Relaxed surfaces of In2Co3Ru3Al4 (P4/mmm)

Miller indices refer to the conventional cell with roughly a = 4.2 Å, c = 9.1 Å. A slab's termination, or an adsorbate's site, needn't be the most stable one. Unless it was free, the lattice is the bulk crystal's, which may come from another functional.

A (001) slab (8 Al, 6 Co, 4 In and 6 Ru atoms), relaxed in RPBE with the first 14 atoms held:
24
Lattice="4.2707 0 0 0 8.5417 0 0 0 23.7061" pbc="T T F"
In 2.135 0 6.08
In 2.135 4.271 6.08
Co 0 0 7.814
Ru 2.135 2.135 7.753
Co 0 4.271 7.814
Ru 2.135 6.406 7.753
Al 2.135 0 9.152
Al 0 2.135 9.152
Al 2.135 4.271 9.152
Al 0 6.406 9.152
Ru 0 0 10.603
Co 2.135 2.135 10.603
Ru 0 4.271 10.603
Co 2.135 6.406 10.603
Al 0 2.135 12.029
Al 0 6.406 12.029
Al 2.135 0 12.101
Al 2.135 4.271 12.101
Co 0 0 13.395
Co 0 4.271 13.395
Ru 2.135 2.135 13.457
Ru 2.135 6.406 13.457
In 0 2.135 15.123
In 0 6.406 15.123

A (001) slab with H added as an adsorbate (16 Al, 12 Co, 1 H, 8 In and 12 Ru atoms), relaxed in RPBE with the first 28 atoms held:
49
Lattice="8.5414 0 0 0 8.5417 0 0 0 23.7061" pbc="T T F"
In 2.135 0 6.08
In 6.406 0 6.08
In 2.135 4.271 6.08
In 6.406 4.271 6.08
Co 0 0 7.814
Co 4.271 0 7.814
Ru 2.135 2.135 7.753
Ru 6.406 2.135 7.753
Co 0 4.271 7.814
Co 4.271 4.271 7.814
Ru 2.135 6.406 7.753
Ru 6.406 6.406 7.753
Al 2.135 0 9.152
Al 6.406 0 9.152
Al 0 2.135 9.152
Al 4.271 2.135 9.152
Al 2.135 4.271 9.152
Al 6.406 4.271 9.152
Al 0 6.406 9.152
Al 4.271 6.406 9.152
Ru 0 0 10.603
Ru 4.271 0 10.603
Co 2.135 2.135 10.603
Co 6.406 2.135 10.603
Ru 0 4.271 10.603
Ru 4.271 4.271 10.603
Co 2.135 6.406 10.603
Co 6.406 6.406 10.603
Al 4.27 2.137 12.036
Al 8.537 2.153 12.038
Al 4.251 6.416 12.042
Al 8.535 6.408 12.043
Al 6.397 0.005 12.12
Al 2.148 4.237 12.083
Al 6.433 4.276 12.1
Al 2.133 8.504 12.102
Co 0.003 0.028 13.385
Co 4.246 0.013 13.403
Co 4.314 4.286 13.395
Ru 2.129 2.079 13.456
Ru 6.402 2.156 13.459
Co 0.05 4.283 13.46
Ru 2.121 6.337 13.505
Ru 6.385 6.397 13.456
H 1.544 4.731 14.069
In 4.27 2.144 15.121
In 8.523 2.111 15.133
In 4.275 6.45 15.138
In 8.474 6.535 15.15

A (001) slab with H added as an adsorbate (16 Al, 12 Co, 1 H, 8 In and 12 Ru atoms), relaxed in RPBE with the first 28 atoms held:
49
Lattice="8.5414 0 0 0 8.5417 0 0 0 23.7061" pbc="T T F"
In 2.135 0 6.08
In 6.406 0 6.08
In 2.135 4.271 6.08
In 6.406 4.271 6.08
Co 0 0 7.814
Co 4.271 0 7.814
Ru 2.135 2.135 7.753
Ru 6.406 2.135 7.753
Co 0 4.271 7.814
Co 4.271 4.271 7.814
Ru 2.135 6.406 7.753
Ru 6.406 6.406 7.753
Al 2.135 0 9.152
Al 6.406 0 9.152
Al 0 2.135 9.152
Al 4.271 2.135 9.152
Al 2.135 4.271 9.152
Al 6.406 4.271 9.152
Al 0 6.406 9.152
Al 4.271 6.406 9.152
Ru 0 0 10.603
Ru 4.271 0 10.603
Co 2.135 2.135 10.603
Co 6.406 2.135 10.603
Ru 0 4.271 10.603
Ru 4.271 4.271 10.603
Co 2.135 6.406 10.603
Co 6.406 6.406 10.603
Al 4.257 2.125 12.039
Al 8.539 2.136 12.041
Al 2.146 4.271 11.995
Al 4.257 6.416 12.039
Al 8.539 6.405 12.041
Al 6.398 0 12.096
Al 6.431 4.271 12.12
Al 2.133 0 12.179
Co 4.28 0 13.412
Co 8.51 0 13.4
Co 4.277 4.271 13.389
Ru 6.394 2.13 13.453
Ru 2.125 2.235 13.49
Co 0.09 4.271 13.451
Ru 2.125 6.306 13.49
Ru 6.394 6.412 13.453
H 1.684 4.271 13.938
In 4.28 2.107 15.133
In 8.497 2.075 15.14
In 4.28 6.435 15.133
In 8.497 6.466 15.14

A (001) slab with H added as an adsorbate (16 Al, 12 Co, 1 H, 8 In and 12 Ru atoms), relaxed in RPBE with the first 28 atoms held:
49
Lattice="8.5414 0 0 0 8.5417 0 0 0 23.7061" pbc="T T F"
In 2.135 0 6.08
In 6.406 0 6.08
In 2.135 4.271 6.08
In 6.406 4.271 6.08
Co 0 0 7.814
Co 4.271 0 7.814
Ru 2.135 2.135 7.753
Ru 6.406 2.135 7.753
Co 0 4.271 7.814
Co 4.271 4.271 7.814
Ru 2.135 6.406 7.753
Ru 6.406 6.406 7.753
Al 2.135 0 9.152
Al 6.406 0 9.152
Al 0 2.135 9.152
Al 4.271 2.135 9.152
Al 2.135 4.271 9.152
Al 6.406 4.271 9.152
Al 0 6.406 9.152
Al 4.271 6.406 9.152
Ru 0 0 10.603
Ru 4.271 0 10.603
Co 2.135 2.135 10.603
Co 6.406 2.135 10.603
Ru 0 4.271 10.603
Ru 4.271 4.271 10.603
Co 2.135 6.406 10.603
Co 6.406 6.406 10.603
Al 4.276 2.138 12.04
Al 8.536 2.138 12.04
Al 2.135 4.256 11.984
Al 0.002 6.404 12.043
Al 4.268 6.404 12.043
Al 6.406 0.014 12.087
Al 2.135 8.528 12.141
Al 6.406 4.283 12.167
Co 4.28 0 13.399
Co 8.532 0 13.399
Co 0.094 4.267 13.434
Co 4.176 4.267 13.434
Ru 6.406 2.122 13.47
Ru 2.135 2.169 13.461
Ru 2.135 6.294 13.502
Ru 6.406 6.455 13.466
H 2.135 4.54 13.928
In 4.282 2.091 15.135
In 8.531 2.091 15.135
In 4.296 6.461 15.145
In 8.516 6.461 15.145
